Relaxed point defects in GeNaSr5Se5 (P-42m)

Each is one defect in a periodic cell, named by the atoms that it adds and removes. Nearby atoms may have rearranged, and its site needn't be the most stable one. Unless it was free, the lattice is the bulk crystal's, which may come from another functional.

One Se vacancy (Ge8Na8Se39Sr40), relaxed in r2SCAN:
95
Lattice="6.2599 6.2599 0 -6.2599 6.2599 0 0 0 37.0209" pbc="T T T"
Ge -5.254 7.107 0.805
Ge -0.764 5.285 0.925
Ge 5.257 5.501 0.876
Ge 0.786 7.316 0.947
Na -1.519 2.181 1.59
Na 2.183 4.749 1.616
Na -2.201 7.816 1.569
Na 1.539 10.421 1.585
Sr 1.479 7.761 4.348
Sr 1.471 1.512 4.364
Se -1.646 1.668 4.397
Se -4.63 4.634 4.397
Se 1.645 4.638 4.414
Sr -1.496 4.8 4.36
Sr 4.77 4.782 4.371
Se -1.668 7.918 4.397
Sr -1.595 1.603 7.513
Se 1.531 1.556 7.506
Sr -4.681 4.687 7.514
Se -1.549 4.734 7.506
Sr 1.58 4.69 7.519
Se 4.713 4.733 7.509
Se 1.532 7.817 7.502
Sr -1.596 7.86 7.512
Se -1.579 1.582 10.662
Sr 1.551 1.569 10.653
Se -4.695 4.698 10.662
Sr -1.566 4.712 10.654
Se 1.565 4.698 10.664
Sr 4.695 4.711 10.655
Se -1.579 7.842 10.662
Sr 1.551 7.829 10.652
Sr -1.573 1.572 13.802
Se 1.557 1.568 13.806
Sr -4.699 4.698 13.803
Se -1.569 4.702 13.806
Sr 1.561 4.699 13.803
Se 4.691 4.702 13.806
Sr -1.573 7.832 13.802
Se 1.557 7.828 13.805
Sr 1.56 1.565 16.948
Sr -1.569 4.696 16.948
Sr 4.691 4.696 16.948
Sr 1.56 7.825 16.948
Se 1.561 4.695 16.953
Se -1.57 7.826 16.953
Se 4.69 7.826 16.953
Se 1.561 10.955 16.953
Se 1.562 1.561 20.099
Se -1.569 4.69 20.098
Sr 1.561 4.691 20.095
Se 4.691 4.69 20.098
Sr -1.568 7.82 20.095
Se 1.561 7.821 20.099
Sr 4.692 7.82 20.094
Sr 1.561 10.951 20.094
Sr -1.568 4.684 23.24
Se 1.561 4.687 23.248
Sr -4.696 7.817 23.24
Se -1.566 7.814 23.248
Sr 1.563 7.817 23.239
Se 4.694 7.814 23.245
Sr -1.569 10.944 23.239
Se 1.561 10.947 23.245
Se -1.57 4.676 26.386
Sr 1.559 4.687 26.394
Se -4.691 7.817 26.395
Sr -1.561 7.805 26.394
Se 1.568 7.816 26.389
Sr 4.698 7.806 26.387
Se -1.572 10.934 26.383
Sr 1.56 10.946 26.387
Sr -1.579 4.657 29.532
Sr -4.678 7.824 29.513
Sr 1.583 7.83 29.521
Se 4.723 7.786 29.538
Sr -1.582 10.917 29.523
Se 1.549 10.967 29.537
Se 1.546 4.686 29.566
Se -1.558 7.784 29.566
Se -1.62 4.597 32.625
Se 1.656 7.916 32.621
Se -1.636 10.858 32.6
Sr 1.509 4.809 32.734
Sr -1.439 7.735 32.737
Sr 4.751 7.711 32.685
Sr 1.498 11.013 32.683
Na -4.342 7.944 35.148
Na -1.443 4.099 35.417
Na 4.209 4.416 35.44
Na 1.66 8.386 35.445
Ge -0.877 0.985 36.032
Ge 0.806 11.558 36.031
Ge 1.063 5.512 36.128
Ge -0.984 7.076 36.093
